Relaxed crystal structures

In3Ge2 (Pm-3m), relaxed in r2SCAN:
{"group": "Pm-3m", "cell": {"a": 7.095}, "sites": [["In", "1a", 0, 0, 0], ["In", "8g", 0.2591, 0.2591, 0.2591], ["Ge", "3c", 0, 0.5, 0.5], ["Ge", "3d", 0.5, 0, 0]]}

In3Ge2 (P-3m1), relaxed in r2SCAN:
{"group": "P-3m1", "cell": {"a": 3.927, "c": 19.888}, "sites": [["Ge", "2c", 0, 0, 0.0618], ["Ge", "2d", "1/3", "2/3", 0.1055], ["In", "2d", "1/3", "2/3", 0.2389], ["In", "2c", 0, 0, 0.3407], ["In", "2d", "2/3", "1/3", 0.4468]]}

In3Ge2 (P-3m1), relaxed in r2SCAN:
{"group": "P-3m1", "cell": {"a": 3.95, "c": 153.659}, "sites": [["Ge", "2c", 0, 0, 0.008], ["Ge", "2d", "1/3", "2/3", 0.0135], ["Ge", "2d", "1/3", "2/3", 0.0294], ["Ge", "2d", "2/3", "1/3", 0.0349], ["Ge", "2d", "2/3", "1/3", 0.0509], ["Ge", "2c", 0, 0, 0.0564], ["Ge", "2c", 0, 0, 0.0723], ["Ge", "2d", "1/3", "2/3", 0.0778], ["Ge", "2d", "1/3", "2/3", 0.0938], ["Ge", "2d", "2/3", "1/3", 0.0993], ["Ge", "2d", "2/3", "1/3", 0.1152], ["Ge", "2c", 0, 0, 0.1207], ["Ge", "2c", 0, 0, 0.1367], ["Ge", "2d", "1/3", "2/3", 0.1422], ["Ge", "2d", "1/3", "2/3", 0.1582], ["Ge", "2d", "2/3", "1/3", 0.1638], ["In", "2d", "2/3", "1/3", 0.181], ["In", "2c", 0, 0, 0.1939], ["In", "2d", "1/3", "2/3", 0.2076], ["In", "2d", "2/3", "1/3", 0.2212], ["In", "2c", 0, 0, 0.2348], ["In", "2d", "1/3", "2/3", 0.2485], ["In", "2d", "2/3", "1/3", 0.2621], ["In", "2c", 0, 0, 0.2757], ["In", "2d", "1/3", "2/3", 0.2892], ["In", "2d", "2/3", "1/3", 0.3028], ["In", "2c", 0, 0, 0.3164], ["In", "2d", "1/3", "2/3", 0.33], ["In", "2d", "2/3", "1/3", 0.3436], ["In", "2c", 0, 0, 0.3572], ["In", "2d", "1/3", "2/3", 0.3708], ["In", "2d", "2/3", "1/3", 0.3844], ["In", "2c", 0, 0, 0.398], ["In", "2d", "1/3", "2/3", 0.4116], ["In", "2d", "2/3", "1/3", 0.4252], ["In", "2c", 0, 0, 0.4388], ["In", "2d", "1/3", "2/3", 0.4524], ["In", "2d", "2/3", "1/3", 0.466], ["In", "2c", 0, 0, 0.4796], ["In", "2d", "1/3", "2/3", 0.4932]]}

In3Ge2 (R-3m), relaxed in r2SCAN:
{"group": "R-3m", "cell": {"a": 4.465, "c": 23.619}, "sites": [["In", "3a", 0, 0, 0], ["In", "6c", 0, 0, 0.2504], ["Ge", "6c", 0, 0, 0.4478]]}

In3Ge2 (Cmcm), relaxed in r2SCAN:
{"group": "Cmcm", "cell": {"a": 4.047, "b": 29.529, "c": 4.278}, "sites": [["Ge", "4c", 0, 0.0231, 0.25], ["Ge", "4c", 0.5, 0.0715, 0.25], ["In", "4c", 0.5, 0.1261, 0.75], ["In", "4c", 0, 0.1682, 0.25], ["In", "4c", 0.5, 0.2279, 0.75]]}

In3Ge2 (P2/m), relaxed in r2SCAN:
{"group": "P2/m", "cell": {"a": 6.008, "b": 3.966, "c": 21.74, "beta": 87.04}, "sites": [["Ge", "2m", 0.1184, 0, 0.0452], ["Ge", "2n", 0.3634, 0.5, 0.0448], ["Ge", "2n", 0.6033, 0.5, 0.1338], ["Ge", "2m", 0.8456, 0, 0.1342], ["In", "2m", 0.0178, 0, 0.2452], ["In", "2n", 0.4165, 0.5, 0.2473], ["In", "2m", 0.6021, 0, 0.3386], ["In", "2n", 0.0622, 0.5, 0.352], ["In", "2m", 0.2058, 0, 0.4504], ["In", "2n", 0.6748, 0.5, 0.4472]]}

In3Ge2 (P-3), relaxed in r2SCAN:
{"group": "P-3", "cell": {"a": 7.015, "c": 35.505}, "sites": [["Ge", "2c", 0, 0, 0.0348], ["Ge", "2d", "1/3", "2/3", 0.0342], ["Ge", "2d", "2/3", "1/3", 0.0352], ["Ge", "6g", 0.3329, -0.0018, 0.0574], ["Ge", "6g", 0.3338, 0.0003, 0.127], ["Ge", "6g", 0.668, 0.0003, 0.1511], ["In", "2d", "1/3", "2/3", 0.2165], ["In", "6g", 0.8658, 0.6237, 0.2251], ["In", "2c", 0, 0, 0.2815], ["In", "6g", 0.4517, -0.0267, 0.2936], ["In", "2d", "2/3", "1/3", 0.356], ["In", "6g", 0.1832, 0.3092, 0.3606], ["In", "2d", "1/3", "2/3", 0.4271], ["In", "6g", 0.814, 0.6573, 0.43], ["In", "1b", 0, 0, 0.5], ["In", "3f", 0.5, 0, 0.5]]}

In3Ge2 (P21/m), relaxed in r2SCAN:
{"group": "P2_1/m", "cell": {"a": 6.79, "b": 3.939, "c": 77.241, "beta": 91.17}, "sites": [["Ge", "2e", 0.2531, 0.25, 0.0159], ["Ge", "2e", 0.7541, 0.75, 0.0158], ["Ge", "2e", 0.5902, 0.25, 0.0268], ["Ge", "2e", 0.0899, 0.75, 0.027], ["Ge", "2e", 0.5974, 0.25, 0.0585], ["Ge", "2e", 0.0972, 0.75, 0.0588], ["Ge", "2e", 0.9328, 0.25, 0.0699], ["Ge", "2e", 0.4347, 0.75, 0.0697], ["Ge", "2e", 0.9396, 0.25, 0.1016], ["Ge", "2e", 0.4427, 0.75, 0.1014], ["Ge", "2e", 0.2775, 0.25, 0.1122], ["Ge", "2e", 0.7777, 0.75, 0.113], ["Ge", "2e", 0.285, 0.25, 0.1438], ["Ge", "2e", 0.7824, 0.75, 0.145], ["Ge", "2e", 0.6175, 0.25, 0.156], ["Ge", "2e", 0.1227, 0.75, 0.1553], ["In", "2e", 0.5875, 0.25, 0.1906], ["In", "2e", 0.2095, 0.75, 0.1891], ["In", "2e", 0.2586, 0.25, 0.2193], ["In", "2e", 0.8409, 0.75, 0.2115], ["In", "2e", 0.9182, 0.25, 0.2451], ["In", "2e", 0.5241, 0.75, 0.2404], ["In", "2e", 0.5785, 0.25, 0.2727], ["In", "2e", 0.179, 0.75, 0.267], ["In", "2e", 0.2403, 0.25, 0.2999], ["In", "2e", 0.8437, 0.75, 0.2939], ["In", "2e", 0.9003, 0.25, 0.3272], ["In", "2e", 0.5093, 0.75, 0.3214], ["In", "2e", 0.5614, 0.25, 0.3544], ["In", "2e", 0.1704, 0.75, 0.348], ["In", "2e", 0.2223, 0.25, 0.3814], ["In", "2e", 0.8332, 0.75, 0.3752], ["In", "2e", 0.8823, 0.25, 0.4083], ["In", "2e", 0.4924, 0.75, 0.4021], ["In", "2e", 0.5432, 0.25, 0.4355], ["In", "2e", 0.1531, 0.75, 0.4292], ["In", "2e", 0.2045, 0.25, 0.4625], ["In", "2e", 0.8144, 0.75, 0.4563], ["In", "2e", 0.8648, 0.25, 0.4895], ["In", "2e", 0.4751, 0.75, 0.4834]]}

In3Ge2 (R-3m), relaxed in r2SCAN:
{"group": "R-3m", "cell": {"a": 3.921, "c": 59.826}, "sites": [["Ge", "6c", 0, 0, 0.0205], ["Ge", "6c", 0, 0, 0.2982], ["In", "6c", 0, 0, 0.2539], ["In", "6c", 0, 0, 0.4468], ["In", "6c", 0, 0, 0.149]]}

In3Ge2 (P-3m1), relaxed in r2SCAN:
{"group": "P-3m1", "cell": {"a": 3.928, "c": 20.119}, "sites": [["Ge", "2c", 0, 0, 0.061], ["Ge", "2d", "1/3", "2/3", 0.1039], ["In", "2d", "1/3", "2/3", 0.2359], ["In", "2d", "2/3", "1/3", 0.3347], ["In", "2d", "1/3", "2/3", 0.4431]]}

In3Ge2 (P21/m), relaxed in r2SCAN:
{"group": "P2_1/m", "cell": {"a": 6.782, "b": 3.943, "c": 39.045, "beta": 95.82}, "sites": [["In", "2e", 0.0115, 0.25, 0.1844], ["In", "2e", 0.134, 0.25, 0.9144], ["In", "2e", 0.258, 0.25, 0.0754], ["In", "2e", 0.3779, 0.25, 0.8079], ["In", "2e", 0.3922, 0.25, 0.2346], ["In", "2e", 0.5097, 0.25, 0.9679], ["In", "2e", 0.6214, 0.25, 0.7058], ["In", "2e", 0.6382, 0.25, 0.1288], ["In", "2e", 0.7649, 0.25, 0.86], ["In", "2e", 0.7565, 0.25, 0.2913], ["In", "2e", 0.8826, 0.25, 0.0209], ["In", "2e", 1.021, 0.25, 0.7501], ["Ge", "2e", 0.2291, 0.25, 0.4681], ["Ge", "2e", 0.2656, 0.25, 0.5312], ["Ge", "2e", 0.517, 0.25, 0.3844], ["Ge", "2e", 0.5535, 0.25, 0.4473], ["Ge", "2e", 0.6608, 0.25, 0.6385], ["Ge", "2e", 0.832, 0.25, 0.36], ["Ge", "2e", 0.9479, 0.25, 0.5548], ["Ge", "2e", 0.9875, 0.25, 0.6183]]}

In3Ge2 (P321), no spin, relaxed in r2SCAN:
{"group": "P321", "cell": {"a": 6.815, "c": 40.21}, "sites": [["In", "6g", 0.089, 0.386, 0.3001], ["In", "6g", 0.0941, 0.7143, 0.7448], ["In", "6g", 0.0955, 0.7136, 0.1903], ["In", "6g", 0.0967, 0.3784, 0.8561], ["In", "6g", 0.0973, 0.3813, 0.0789], ["In", "6g", 0.0975, 0.7175, 0.9675], ["Ge", "2c", 0, 0, 0.4694], ["Ge", "2d", "1/3", "2/3", 0.4689], ["Ge", "2d", "1/3", "2/3", 0.5301], ["Ge", "6g", 0.0005, 0.3326, 0.3649], ["Ge", "6g", 0.0003, 0.6663, 0.3869], ["Ge", "6g", 0.0021, 0.6675, 0.5523]]}
